Relaxed point defects in KSiTe2 (Fmm2)

Each is one defect in a periodic cell, named by the atoms that it adds and removes. Nearby atoms may have rearranged, and its site needn't be the most stable one. Unless it was free, the lattice is the bulk crystal's, which may come from another functional.

One Si vacancy (K12Si11Te24, charge +2), loosely relaxed in r2SCAN:
47
Lattice="-6.9449 6.8968 0 6.9449 6.8968 0 0 6.8968 -19.2509" pbc="T T T"
Te 2.012 8.916 -19.247
Te -4.91 11.844 -19.194
Te -1.789 18.721 -19.218
K -1.932 13.81 -18.393
K 2.085 13.783 -18.331
Si 5.814 13.834 -17.77
Si -5.637 13.853 -17.753
Te 0.036 11.276 -16.545
Te 0.052 15.993 -16.339
K -3.494 10.386 -15.909
K 3.601 10.39 -15.917
Te -4.349 13.875 -15.686
Te 4.516 13.875 -15.708
Si 0.033 12.251 -14.318
Si 0.061 14.705 -14.258
Te 1.92 11.378 -12.778
Te -1.853 11.422 -12.743
Te -1.845 15.404 -12.681
Te 1.998 15.377 -12.721
K 4.891 13.281 -12.302
K -4.752 13.416 -12.262
Si -1.14 13.385 -11.261
Si 1.283 13.37 -11.31
Te 0.141 4.476 -10.075
K 3.86 9.901 -9.569
K -3.481 9.883 -9.534
Te 2.596 13.266 -9.231
Te 0.315 8.304 -9.113
Te -2.324 13.3 -9.105
Si 0.058 5.964 -8.149
Te 0.567 9.699 -6.66
Te -1.955 5.488 -6.635
Te 1.873 5.709 -6.399
Te -2.12 9.554 -6.1
K 1.734 13.798 -5.749
K 4.908 7.173 -5.411
Si -1.517 7.324 -4.921
Si 0.861 7.471 -4.924
Te 0.091 2.463 -3.698
Te -0.123 11.555 -3.664
Te 2.279 7.644 -2.97
Te -2.873 7.242 -2.927
K 3.843 10.733 -2.923
K -3.713 10.875 -2.897
Si 0.114 1.276 -1.533
Si 0.139 12.625 -1.463
Te -1.852 1.96 -0.061

One Si vacancy (K12Si11Te24, charge -2), relaxed in r2SCAN:
47
Lattice="-6.9449 6.8968 0 6.9449 6.8968 0 0 6.8968 -19.2509" pbc="T T T"
Te 1.938 8.924 -19.151
Te -1.938 8.923 -19.15
Te -5.02 11.896 -19.079
Te 5.019 11.895 -19.079
K -2.023 13.869 -18.624
K 2.023 13.867 -18.631
Si -5.724 13.886 -17.637
Si 5.724 13.885 -17.638
Te 0.003 11.44 -16.623
Te 0.001 16.044 -16.432
K -3.531 10.457 -15.92
K 3.533 10.456 -15.92
Te -4.438 13.941 -15.556
Te 4.437 13.941 -15.558
Si 0.001 12.386 -14.372
Si 0.001 14.821 -14.296
Te -1.872 11.51 -12.849
Te 1.874 11.511 -12.849
Te -1.941 15.496 -12.784
Te 1.942 15.5 -12.783
K 2.018 6.344 -11.951
K -2.019 6.351 -11.954
Si -1.211 13.492 -11.351
Si 1.214 13.494 -11.351
Te -0.007 4.092 -9.998
Te 0 8.203 -9.744
K -3.307 9.819 -9.293
K 3.311 9.821 -9.295
Te -2.482 13.334 -9.266
Te 2.481 13.337 -9.263
Si -0.001 6.055 -8.471
Te -1.837 5.638 -6.718
Te 1.837 5.639 -6.721
Te -2.28 9.642 -6.071
Te 2.281 9.641 -6.075
K -4.833 7.018 -5.491
K 4.835 7.013 -5.493
Si -1.211 7.596 -5.14
Si 1.214 7.595 -5.141
Te 0 2.417 -3.582
Te 0.005 11.568 -3.526
Te -2.304 6.973 -2.963
Te 2.309 6.974 -2.965
K -3.521 10.444 -3.018
K 3.523 10.444 -3.02
Si 0 1.293 -1.425
Si 0 12.655 -1.388

One Si vacancy (K12Si11Te24, charge -4), relaxed in r2SCAN:
47
Lattice="-6.9449 6.8968 0 6.9449 6.8968 0 0 6.8968 -19.2509" pbc="T T T"
Te -2.058 9.402 -19.202
Te 1.201 18.734 -18.821
K -2.397 13.086 -18.679
K 2.725 13.937 -17.786
Si 0.562 6.985 -17.072
K 3.751 10.063 -16.57
Te 0.31 11.504 -16.47
Te 0.368 16.214 -16.432
K -2.825 9.954 -15.818
Te -4.181 13.497 -15.687
Te 5.473 13.271 -15.39
Si 0.17 12.604 -14.306
Si 0.176 15.048 -14.299
Te -1.798 11.839 -12.793
Te 2.063 11.805 -12.757
Te -1.767 15.801 -12.763
Te 2.083 15.735 -12.697
K 2.002 6.873 -12.384
K -1.987 6.795 -12.079
Si 1.314 13.745 -11.27
Si -1.121 13.801 -11.317
Te -0.055 9.225 -10.209
Te 0.01 4.578 -10.129
K -3.511 10.334 -9.556
K 3.476 10.286 -9.534
Te -2.445 13.762 -9.241
Te 2.517 13.734 -9.134
Si -0.046 5.739 -7.963
Si -0.086 8.169 -7.991
Te -1.939 4.917 -6.471
Te 1.919 5.086 -6.483
Te -2.039 8.89 -6.505
Te 1.807 9.023 -6.505
K 4.769 6.948 -5.401
K 1.826 13.894 -5.42
Si -1.328 6.939 -4.971
Si 1.106 7.046 -4.968
Te -0.389 2.342 -3.616
Te -0.098 11.668 -3.539
K -3.925 10.436 -3.251
Te -2.683 7.16 -2.921
Te 2.269 6.948 -2.848
K 3.124 10.469 -2.645
Si -0.244 1.331 -1.269
Si -0.511 12.713 -1.251
Te 4.3 4.816 -0.439
Te -4.892 8.783 -0.405

One Si vacancy (K12Si11Te24, charge +1, atomic moments summing to 0.6 μB), loosely relaxed in r2SCAN:
47
Lattice="-6.9449 6.8968 0 6.9449 6.8968 0 0 6.8968 -19.2509" pbc="T T T"
Te 1.962 8.9 -19.24
Te -4.91 11.844 -19.203
K -1.956 13.822 -18.471
K 2.07 13.764 -18.441
Si -5.67 13.828 -17.756
Si 5.78 13.784 -17.793
Te 0.023 11.304 -16.565
Te 0.048 15.991 -16.37
K 3.574 10.35 -15.946
K -3.483 10.36 -15.938
Te -4.383 13.842 -15.679
Te 4.461 13.822 -15.737
Si 0.017 12.28 -14.334
Si 0.052 14.733 -14.269
Te 1.891 11.386 -12.798
Te -1.882 11.466 -12.774
Te 2 15.391 -12.738
Te -1.842 15.453 -12.687
K 4.872 13.244 -12.306
K 2.182 6.586 -12.148
Si -1.156 13.419 -11.278
Si 1.268 13.387 -11.327
Te 0.086 4.531 -10.06
K -3.479 9.892 -9.436
K 3.842 9.919 -9.326
Te 2.574 13.289 -9.255
Te -2.361 13.317 -9.141
Te 0.359 8.361 -8.968
Si 0.034 5.988 -8.095
Te -1.978 5.541 -6.58
Te 1.094 9.623 -6.56
Te 1.814 5.59 -6.347
Te -2.27 9.602 -6.076
K -5.082 7.127 -5.7
K 4.895 7.035 -5.438
Si -1.478 7.473 -4.952
Si 0.909 7.509 -4.958
Te 0.011 2.465 -3.676
Te 0.033 11.556 -3.719
K 3.703 10.723 -3.082
Te 2.306 7.538 -2.951
K -3.673 10.747 -2.995
Te -2.721 7.213 -2.873
Si 0.069 1.25 -1.539
Si 0.136 12.596 -1.499
Te -1.903 1.912 -0.059
Te -1.814 11.788 -0.02

One Si vacancy (K12Si11Te24, charge -1, atomic moments summing to 0.6 μB), loosely relaxed in r2SCAN:
47
Lattice="-6.9449 6.8968 0 6.9449 6.8968 0 0 6.8968 -19.2509" pbc="T T T"
Te -1.926 8.921 -19.192
Te 1.927 8.921 -19.192
Te -5.014 11.883 -19.157
Te 5.017 11.882 -19.158
K -2.024 13.847 -18.542
K 2.023 13.847 -18.543
Si -5.724 13.867 -17.692
Si 5.724 13.867 -17.693
Te -0.001 11.406 -16.593
Te -0.001 16.037 -16.411
K -3.534 10.43 -15.912
K 3.533 10.43 -15.911
Te -4.437 13.903 -15.614
Te 4.435 13.902 -15.616
Si 0.001 12.356 -14.345
Si 0 14.798 -14.285
Te -1.883 11.494 -12.818
Te 1.887 11.493 -12.818
Te -1.938 15.48 -12.766
Te 1.939 15.48 -12.766
K -2.022 6.374 -11.994
K 2.022 6.373 -11.992
Si -1.213 13.479 -11.337
Si 1.216 13.479 -11.337
Te -0.001 4.153 -9.951
Te 0 8.287 -9.793
K -3.286 9.858 -9.3
K 3.285 9.857 -9.301
Te -2.463 13.371 -9.239
Te 2.464 13.372 -9.238
Si 0 6.166 -8.509
Te -1.819 5.739 -6.72
Te 1.822 5.742 -6.723
Te -2.144 9.645 -6.041
Te 2.148 9.644 -6.041
K -4.871 7.021 -5.506
K 4.873 7.02 -5.506
Si -1.199 7.565 -5.026
Si 1.199 7.565 -5.027
Te 0.001 2.411 -3.641
Te 0.001 11.513 -3.602
K -3.579 10.406 -3.004
K 3.581 10.406 -3.003
Te -2.376 6.955 -2.923
Te 2.379 6.956 -2.926
Si 0.001 1.292 -1.469
Si 0.002 12.648 -1.43

One Te vacancy (K12Si12Te23, charge -2), loosely relaxed in r2SCAN:
47
Lattice="-6.9449 6.8968 0 6.9449 6.8968 0 0 6.8968 -19.2509" pbc="T T T"
Te 1.99 8.884 -19.232
Te -4.984 11.877 -19.16
Te 5.062 11.956 -19.235
K -1.998 13.916 -18.466
K 2.021 13.969 -18.258
Si 5.907 13.905 -17.755
Si -5.528 13.854 -17.515
Te -0.305 11.538 -16.502
K 3.397 10.553 -16.3
Te -0.062 16.055 -16.294
Te 4.524 13.875 -15.716
K -3.686 10.281 -15.617
Si -0.354 12.617 -14.253
Si -0.574 15.006 -13.985
Te 4.196 9.161 -13.362
Te 1.829 11.881 -13.107
Te -2.057 11.494 -12.733
Te 1.483 15.725 -12.564
K -2.039 6.809 -12.164
K 2.282 6.792 -11.72
Si -1.135 13.625 -11.352
Si 1.233 13.51 -11.197
Te 0.147 9.198 -10.088
Te 0.146 4.505 -9.988
K 3.748 10.025 -9.837
K -3.362 10.181 -9.541
Te 2.899 13.469 -9.333
Te -2.251 13.581 -9.087
Si 0.055 5.699 -7.858
Si 0.08 8.136 -7.899
Te -1.861 8.908 -6.384
Te 1.982 8.906 -6.351
Te -1.87 4.947 -6.331
Te 1.967 4.984 -6.301
K 2.033 13.786 -5.809
K 4.926 6.915 -5.582
Si -1.188 6.937 -4.889
Si 1.245 6.958 -4.85
Te 0.067 2.356 -3.71
Te 0.044 11.496 -3.652
K -3.449 10.393 -3.034
K 3.501 10.383 -2.999
Te -2.508 6.95 -2.829
Te 2.502 6.96 -2.748
Si 0.086 1.259 -1.51
Si 0.086 12.622 -1.467
Te -1.816 2.059 -0.007

One Te vacancy (K12Si12Te23, charge -4), loosely relaxed in r2SCAN:
47
Lattice="-6.9449 6.8968 0 6.9449 6.8968 0 0 6.8968 -19.2509" pbc="T T T"
Te -1.813 8.773 -19.201
Te -4.933 11.779 -19.155
Te -1.808 18.666 -19.173
Te 1.974 8.835 -19.112
K -1.828 13.897 -18.72
K 2.171 13.873 -18.342
Si 5.953 13.726 -17.697
Si -5.485 13.739 -17.498
Te 0.223 11.512 -16.596
Te -0.031 15.934 -16.302
K -3.365 10.363 -16.223
K 3.709 10.376 -15.7
Te 4.654 13.833 -15.605
Si 0.322 12.697 -14.392
Si 0.512 15.029 -13.824
Te -1.935 12.034 -13.292
Te -4.475 9.559 -13.173
Te 1.934 11.572 -12.757
Te -1.693 15.84 -12.605
K 1.875 6.757 -11.979
K -2.31 6.998 -11.822
Si 0.924 13.685 -11.54
Si -1.416 13.622 -11.313
Te -0.097 9.144 -9.976
Te -0.192 4.673 -9.929
K -3.725 10.195 -9.592
K 3.337 10.376 -9.53
Te 2.113 13.817 -9.351
Te -2.869 13.578 -9.325
Si 0.146 5.72 -7.679
Si 0.173 8.125 -7.693
Te 2.132 9.186 -6.489
Te 2.062 4.612 -6.443
Te -1.92 4.97 -6.31
Te -1.877 8.86 -6.301
K 1.967 13.799 -5.816
K 4.714 6.86 -5.629
Si 1.011 6.887 -5.01
Si -1.405 6.897 -4.625
Te -0.09 2.289 -3.638
Te -0.094 11.421 -3.643
K 3.354 10.269 -3.168
K -3.624 10.425 -3.128
Te -3.164 6.905 -2.802
Te 2.223 6.901 -2.789
Si 0.13 1.155 -1.47
Si 0.113 12.526 -1.463

One Te vacancy (K12Si12Te23, charge -1, atomic moments summing to 0.5 μB), loosely relaxed in r2SCAN:
47
Lattice="-6.9449 6.8968 0 6.9449 6.8968 0 0 6.8968 -19.2509" pbc="T T T"
Te -1.838 8.931 -19.22
Te 1.983 8.888 -19.172
Te 5.06 11.925 -19.218
Te -5.004 11.873 -19.145
K -1.986 13.818 -18.596
K 2.058 13.85 -18.361
Si 5.887 13.869 -17.733
Si -5.548 13.844 -17.492
Te -0.191 11.503 -16.519
Te -0.06 16.104 -16.46
K 3.431 10.448 -16.025
K -3.591 10.303 -15.783
Te 4.513 13.843 -15.678
Si -0.141 12.575 -14.303
Si -0.235 15.001 -14.252
Te 1.884 11.731 -12.953
Te -2.311 15.812 -13.015
Te -2.02 11.726 -12.782
Te 1.701 15.681 -12.702
K -2.094 6.798 -12.078
K 2.073 6.806 -11.808
Si 1.149 13.58 -11.27
Si -1.273 13.747 -11.313
Te 0.044 9.209 -10.117
Te 0.061 4.484 -10.032
K 3.598 10.175 -9.616
K -3.425 10.2 -9.528
Te 2.626 13.627 -9.275
Te -2.467 13.633 -9.147
Si 0.044 5.683 -7.898
Si 0.046 8.128 -7.927
Te -1.874 4.944 -6.367
Te -1.861 8.918 -6.394
Te 1.939 8.913 -6.376
Te 1.946 4.953 -6.339
K -4.904 6.924 -5.679
K 4.955 6.949 -5.573
Si -1.194 6.937 -4.917
Si 1.242 6.944 -4.889
Te 0.056 2.376 -3.666
Te 0.049 11.512 -3.652
K -3.451 10.41 -2.988
K 3.501 10.404 -2.974
Te -2.511 6.963 -2.858
Te 2.501 6.958 -2.794
Si 0.087 1.269 -1.472
Si 0.071 12.628 -1.462

One interstitial K atom (K13Si12Te24, charge +1), relaxed in r2SCAN:
49
Lattice="-6.9449 6.8968 0 6.9449 6.8968 0 0 6.8968 -19.2509" pbc="T T T"
Te -4.994 11.921 -19.148
Te 4.997 11.885 -19.138
K -2.103 14.206 -18.207
K 2.059 14.167 -18.202
Si -5.754 13.911 -17.706
Si 5.71 13.899 -17.708
Te -0.039 11.648 -16.595
Te -0.022 16.4 -16.384
K -3.513 10.592 -15.823
K 3.454 10.6 -15.813
Te -4.51 14.047 -15.618
Te 4.476 14.043 -15.615
Si -0.047 12.69 -14.36
Si -0.04 15.134 -14.287
Te -1.951 11.868 -12.838
Te 1.848 11.868 -12.829
Te -1.977 15.814 -12.77
Te 1.887 15.807 -12.756
K -2.079 6.896 -11.968
K 1.944 6.895 -11.979
Si -1.277 13.822 -11.32
Si 1.164 13.819 -11.309
Te -0.093 4.489 -10.094
Te -0.083 9.222 -9.983
K -3.558 10.328 -9.49
K 3.376 10.324 -9.495
Te -2.578 13.774 -9.254
Te 2.442 13.772 -9.229
Si -0.09 5.574 -7.915
Si -0.081 8.017 -7.86
Te -1.993 4.774 -6.38
Te 1.819 4.761 -6.393
Te -1.992 8.74 -6.294
Te 1.855 8.705 -6.313
K -2.088 13.59 -5.678
K 1.937 13.64 -5.673
Si -1.294 6.72 -4.884
Si 1.146 6.704 -4.887
Te -0.052 2.198 -3.761
Te -0.032 11.357 -3.58
K -3.34 10.098 -3.12
K 3.256 10.081 -3.147
Te -2.579 6.631 -2.778
Te 2.456 6.624 -2.794
Si -0.035 1.143 -1.548
Si -0.009 12.521 -1.432
K -0.06 4.728 -1.316
Te -1.951 1.998 -0.056
Te 1.875 2.019 -0.056

One interstitial Si atom (K12Si13Te24, charge +2), relaxed in r2SCAN:
49
Lattice="-6.9449 6.8968 0 6.9449 6.8968 0 0 6.8968 -19.2509" pbc="T T T"
Te -1.804 8.708 -19.135
Te -4.829 15.651 -19.141
K 1.973 12.957 -18.555
Si -5.572 13.618 -17.824
Si 5.863 13.615 -17.72
Si -2.056 13.421 -17.427
Te -0.56 15.481 -16.553
Te -0.594 11.42 -16.401
K -3.826 9.814 -16.02
K 3.249 10.155 -15.734
Te -4.163 13.457 -15.74
Te 4.559 13.475 -15.648
Si -0.29 14.779 -14.163
Si -0.333 12.367 -14.111
Te 1.724 15.578 -12.857
Te 1.694 11.616 -12.811
Te -2.142 15.637 -12.674
Te -2.249 11.678 -12.641
K -2.131 6.823 -11.897
K 1.871 6.854 -11.756
Si 1.049 13.618 -11.303
Si -1.402 13.643 -11.192
Te -0.072 9.268 -10.065
Te -0.072 4.496 -9.969
K -3.599 10.231 -9.352
K 3.459 10.255 -9.314
Te 2.379 13.666 -9.276
Te -2.606 13.676 -9.093
Si -0.047 8.167 -7.888
Si -0.036 5.72 -7.845
Te -1.966 8.938 -6.378
Te -1.949 4.999 -6.301
Te 1.897 5.031 -6.302
Te 1.847 8.969 -6.349
K -4.925 6.968 -5.656
K 4.945 7.039 -5.567
Si -1.274 7.005 -4.858
Si 1.173 7.014 -4.864
Te 0.113 11.468 -3.723
Te 0.132 2.385 -3.564
K -3.479 10.528 -3.25
K 3.777 10.512 -3.099
Te -2.543 7.063 -2.767
Te 2.532 7.081 -2.791
Si 0.153 12.565 -1.542
Si 0.149 1.209 -1.432
K -0.055 8.883 -1.238
Te 2.096 11.708 -0.066
Te -1.762 11.716 -0.033

One interstitial Si atom (K12Si13Te24, charge -2), loosely relaxed in r2SCAN:
49
Lattice="-6.9449 6.8968 0 6.9449 6.8968 0 0 6.8968 -19.2509" pbc="T T T"
Te -3.569 15.691 -19.137
Te -1.849 18.693 -19.055
K -1.696 12.891 -18.545
K 1.868 12.879 -18.376
Si 0.154 8.331 -18.032
Si -4.871 13.983 -17.891
Si 5.165 13.958 -17.693
Te 0.105 15.703 -16.631
Te 0.064 10.414 -16.501
K -3.567 9.93 -16.034
K 3.746 9.909 -15.92
Te -3.92 13.332 -15.706
Te 4.036 13.428 -15.579
Si 0.028 12.48 -14.349
Si 0.068 14.914 -14.31
Te -1.845 15.913 -12.809
Te 1.952 15.905 -12.785
Te -1.897 11.929 -12.653
Te 1.945 11.912 -12.645
K 2.116 7.044 -12.171
K -2.073 7.014 -12.083
Si -1.183 13.956 -11.304
Si 1.241 13.952 -11.294
Te 0.011 4.632 -10.202
Te -0.002 9.258 -10.17
K -3.401 10.563 -9.587
K 3.383 10.554 -9.592
Te -2.451 14.048 -9.193
Te 2.462 14.026 -9.158
Si -0.024 5.664 -7.992
Si -0.039 8.105 -8.011
Te -1.967 4.879 -6.5
Te -1.94 8.883 -6.491
Te 1.844 8.884 -6.464
Te 1.889 4.889 -6.442
K -5.028 7.32 -5.372
K 4.844 7.262 -5.437
Si -1.284 6.884 -5.041
Si 1.138 6.892 -5.015
Te -0.171 11.776 -3.678
Te -0.093 2.692 -3.104
K 3.287 10.648 -3.129
Te -2.448 7.118 -2.912
Te 2.297 7.11 -2.869
K -3.53 10.582 -2.87
Si -0.171 12.818 -1.42
Si -0.502 1.368 -1.045
Te 4.029 8.704 -0.147
Te 1.866 11.903 -0.136

One interstitial Si atom (K12Si13Te24, charge +1, atomic moments summing to 0.4 μB), relaxed in r2SCAN:
49
Lattice="-6.9449 6.8968 0 6.9449 6.8968 0 0 6.8968 -19.2509" pbc="T T T"
Te -4.863 15.644 -19.173
Te -1.808 18.62 -19.242
Te -1.829 8.706 -19.106
K 2.005 13.132 -18.393
Si -5.553 13.616 -17.816
Si 5.878 13.62 -17.692
Si -1.921 13.453 -17.367
Te -0.475 15.517 -16.53
Te -0.47 11.445 -16.349
K -3.724 9.891 -16
K 3.323 10.139 -15.738
Te -4.146 13.478 -15.74
Te 4.58 13.495 -15.62
Si -0.108 14.777 -14.085
Si -0.159 12.413 -14.032
Te 1.896 15.707 -12.891
Te 1.849 11.552 -12.812
Te -2.159 11.682 -12.674
Te -2.04 15.621 -12.677
K -2.162 6.817 -11.886
K 1.889 6.845 -11.885
Si 1.024 13.637 -11.398
Si -1.403 13.626 -11.127
Te -0.08 9.237 -10.086
Te -0.075 4.498 -9.985
K -3.618 10.219 -9.453
K 3.406 10.289 -9.412
Te 2.316 13.689 -9.309
Te -2.781 13.692 -9.093
Si -0.043 5.704 -7.859
Si -0.05 8.148 -7.908
Te -1.984 8.932 -6.417
Te -1.975 4.985 -6.333
Te 1.852 4.998 -6.268
Te 1.833 8.95 -6.347
K 1.978 13.833 -5.709
K 4.894 6.993 -5.612
Si -1.318 6.997 -4.897
Si 1.127 7.002 -4.862
Te 0.038 11.434 -3.699
Te 0.062 2.334 -3.577
K -3.562 10.51 -3.211
K 3.705 10.486 -3.114
Te -2.614 7.043 -2.822
Te 2.448 7.07 -2.765
Si 0.096 12.542 -1.52
Si 0.097 1.183 -1.426
K -0.188 8.827 -1.145
Te 2.056 11.69 -0.075

One interstitial Te atom (K12Si12Te25, charge +2), relaxed in r2SCAN:
49
Lattice="-6.9449 6.8968 0 6.9449 6.8968 0 0 6.8968 -19.2509" pbc="T T T"
Te -2.012 18.586 -19.231
Te -4.999 15.559 -19.12
Te 5.018 15.632 -19.064
K 2.071 13.537 -18.374
Si -5.763 13.523 -17.844
Si 5.71 13.589 -17.705
Te -1.913 13.736 -16.619
Te -0.133 11.468 -16.432
Te 0.049 16.076 -16.45
K -3.357 9.963 -15.789
K 3.447 10.168 -15.788
Te -4.658 13.358 -15.608
Te 4.542 13.493 -15.558
Si 0.015 12.564 -14.151
Si 0.046 15 -14.173
Te 1.955 11.75 -12.745
Te -1.94 11.818 -12.741
Te 1.989 15.736 -12.713
Te -1.887 15.773 -12.723
K -1.997 6.838 -11.821
K 2.018 6.906 -11.724
Si 1.246 13.741 -11.249
Si -1.201 13.775 -11.237
Te -0.016 9.304 -10.043
Te 0.005 4.531 -9.94
K -3.526 10.309 -9.337
K 3.49 10.297 -9.299
Te 2.506 13.729 -9.178
Te -2.446 13.752 -9.151
Si -0.056 8.194 -7.867
Si -0.033 5.746 -7.819
Te -2.006 8.956 -6.384
Te -1.957 4.992 -6.3
Te 1.83 8.986 -6.312
Te 1.865 5.056 -6.236
K 1.905 13.799 -5.635
K 4.836 6.999 -5.547
Si -1.352 7.018 -4.87
Si 1.094 7.048 -4.821
Te -0.152 11.417 -3.695
Te -0.066 2.305 -3.551
K -3.751 10.533 -3.161
K 3.578 10.491 -3.126
Te -2.721 7.049 -2.836
Te 2.375 7.113 -2.712
Si -0.082 12.5 -1.509
Si -0.031 1.149 -1.408
K -0.331 8.818 -1.19
Te 1.872 11.606 -0.075

One interstitial Te atom (K12Si12Te25, charge -2), loosely relaxed in r2SCAN:
49
Lattice="-6.9449 6.8968 0 6.9449 6.8968 0 0 6.8968 -19.2509" pbc="T T T"
Te -1.679 9.029 -19.206
Te 1.829 18.708 -19.146
K 2.267 14.081 -18.733
K -1.884 13.364 -18.467
Si -5.567 13.951 -17.778
Si -0.97 7.346 -17.327
Te 0.025 15.99 -16.561
Te 0.502 11.424 -16.469
K 3.809 10.313 -16.34
Te -4.113 13.862 -15.793
K -3.934 10.449 -15.536
Te 3.486 13.703 -15.505
Te -0.784 9.045 -15.421
Si 1.257 12.932 -14.613
Si 0.077 14.957 -14.322
Te -2.009 15.602 -12.986
Te -2.277 11.602 -12.548
Te 1.743 11.699 -12.457
Te 1.716 15.826 -12.507
K 1.878 6.992 -12.197
K -2.271 7.063 -12.025
Si -1.505 13.635 -11.38
Si 0.902 13.771 -11.183
Te -0.174 4.638 -10.163
Te -0.14 9.265 -10.051
K -3.582 10.501 -9.516
K 3.343 10.516 -9.461
Te -2.692 14.055 -9.248
Te 2.172 13.892 -9.072
Si -0.076 5.668 -7.958
Si -0.055 8.1 -7.918
Te 1.859 4.875 -6.461
Te -1.943 4.86 -6.388
Te -1.968 8.79 -6.354
Te 1.88 8.85 -6.419
K -1.956 13.727 -5.746
K -4.888 6.857 -5.487
Si 1.227 6.854 -4.977
Si -1.204 6.814 -4.905
Te 0.026 2.286 -3.713
Te 0.13 11.464 -3.677
K -3.283 10.268 -3.14
Te 2.587 6.761 -2.955
K 3.496 10.282 -2.957
Te -2.398 6.81 -2.78
Si 0.096 1.165 -1.517
Si -0.105 12.531 -1.441
Te -4.751 8.809 -0.222
Te -2.121 11.755 -0.242

One interstitial Te atom (K12Si12Te25, charge +1, atomic moments summing to 0.6 μB), loosely relaxed in r2SCAN:
49
Lattice="-6.9449 6.8968 0 6.9449 6.8968 0 0 6.8968 -19.2509" pbc="T T T"
Te -2.081 18.562 -19.23
Te -4.936 15.382 -19.118
Te -1.882 8.68 -19.014
K 2.046 13.564 -18.206
Si -5.739 13.367 -17.817
Si 5.734 13.51 -17.671
Te -2.024 14.035 -16.549
Te 0.09 11.323 -16.361
Te 0.223 16.177 -16.428
K -3.094 9.923 -15.75
K 3.398 10.14 -15.729
Te -4.625 13.105 -15.605
Te 4.601 13.417 -15.511
Si 0.023 12.588 -14.236
Si 0.049 15.016 -14.234
Te 1.927 11.806 -12.71
Te -1.93 11.896 -12.748
Te -1.847 15.841 -12.723
Te 1.995 15.771 -12.713
K -2.018 6.855 -11.868
K 2.037 6.943 -11.835
Si -1.188 13.842 -11.246
Si 1.252 13.801 -11.246
Te -0.019 9.303 -10.083
Te 0.001 4.559 -9.966
K -3.505 10.368 -9.462
K 3.45 10.364 -9.394
Te -2.481 13.818 -9.175
Te 2.509 13.801 -9.161
Si -0.071 8.204 -7.903
Si -0.046 5.758 -7.84
Te -2.027 8.978 -6.438
Te -1.975 5.003 -6.322
Te 1.811 9.007 -6.346
Te 1.85 5.08 -6.243
K 1.867 13.797 -5.648
K 4.802 7.026 -5.545
Si -1.379 7.046 -4.913
Si 1.065 7.081 -4.839
Te -0.229 11.386 -3.712
Te -0.072 2.267 -3.492
K 3.592 10.503 -3.079
K -3.792 10.576 -3.132
Te -2.765 7.08 -2.891
Te 2.307 7.15 -2.708
Si -0.137 12.431 -1.504
Si -0.014 1.067 -1.359
K -0.434 8.723 -1.033
Te 1.812 11.466 -0.124

One interstitial Te atom (K12Si12Te25, charge -1, atomic moments summing to 0.5 μB), loosely relaxed in r2SCAN:
49
Lattice="-6.9449 6.8968 0 6.9449 6.8968 0 0 6.8968 -19.2509" pbc="T T T"
Te 4.907 12.172 -19.217
Te 1.796 18.705 -19.172
K 2.139 14.45 -18.89
K -1.916 13.274 -18.335
Si -5.666 13.919 -17.792
Si 5.822 14.271 -17.611
Te -0.026 15.963 -16.572
Te 0.522 11.265 -16.438
K 3.813 10.251 -16.154
Te 3.455 13.663 -15.734
Te -4.313 13.917 -15.745
Te -1.102 9.009 -15.45
K -4.114 10.555 -15.462
Si 1.262 12.832 -14.639
Si 0.087 14.873 -14.362
Te -2.013 15.397 -13.03
Te -2.233 11.454 -12.558
Te 1.892 11.68 -12.493
Te 1.676 15.767 -12.541
K 1.902 6.845 -12.06
K -2.254 7.084 -11.989
Si -1.454 13.494 -11.384
Si 0.948 13.7 -11.191
Te -0.143 4.595 -10.125
Te -0.098 9.256 -10.02
K -3.549 10.46 -9.483
K 3.412 10.465 -9.455
Te -2.683 13.955 -9.294
Te 2.203 13.864 -9.082
Si -0.042 5.663 -7.934
Si -0.016 8.099 -7.885
Te 1.904 4.87 -6.453
Te -1.927 4.888 -6.365
Te 1.923 8.846 -6.375
Te -1.912 8.823 -6.313
K -1.944 13.751 -5.777
K -4.87 6.839 -5.525
Si 1.265 6.832 -4.957
Si -1.17 6.835 -4.877
Te 0.13 2.348 -3.787
Te 0.031 11.479 -3.626
K -3.307 10.289 -3.059
K 3.532 10.309 -3.108
Te 2.65 6.789 -2.943
Te -2.374 6.842 -2.753
Si 0.168 1.288 -1.577
Si -0.062 12.663 -1.465
Te -1.632 2.331 -0.085
Te -4.751 8.819 -0.125

K in place of one Si atom (K13Si11Te24, charge +1), loosely relaxed in r2SCAN:
48
Lattice="-6.9449 6.8968 0 6.9449 6.8968 0 0 6.8968 -19.2509" pbc="T T T"
Te -1.731 18.687 -19.053
K 1.849 13.506 -18.787
K -2.246 13.675 -18.416
Te 0.906 8.216 -18.191
Si 5.483 14.085 -17.945
Te 0.05 15.871 -16.705
K -3.273 10.176 -16.478
Te 0.156 11.351 -16.492
K -6.405 12.191 -16.202
K 3.515 10.262 -15.822
Te 4.432 13.84 -15.733
Te -3.597 13.35 -14.871
Si 0.15 12.665 -14.432
Si 0.158 15.072 -14.401
Te -1.963 12.111 -13.047
Te 2.134 15.771 -12.939
Te -1.662 16.072 -12.86
Te 1.797 11.8 -12.705
K -2.029 6.875 -11.917
K 1.982 7.036 -11.651
Si 1.268 13.932 -11.363
Si -1.137 14.111 -11.37
Te -0.083 4.539 -10.097
Te -0.096 9.346 -10.106
K -3.522 10.446 -9.415
K 3.385 10.462 -9.357
Te -2.396 13.933 -9.302
Te 2.464 13.916 -9.249
Si -0.082 8.144 -7.954
Si -0.086 5.693 -7.93
Te 1.911 8.829 -6.514
Te 1.828 4.877 -6.437
Te -2.008 5.007 -6.384
Te -1.926 8.96 -6.393
K 4.964 7.046 -5.537
K -4.927 7.067 -5.479
Si 1.195 6.893 -5.001
Si -1.232 6.98 -4.916
Te -0.088 11.521 -3.752
K 3.334 10.474 -3.364
Te 0.306 2.433 -3.305
Te 2.514 7.013 -2.96
K -3.312 10.452 -2.912
Te -2.431 6.912 -2.796
Si 0.16 12.43 -1.482
Si -0.123 1.022 -1.36
Te 4.541 8.772 -0.402
Te 2.177 11.582 -0.291
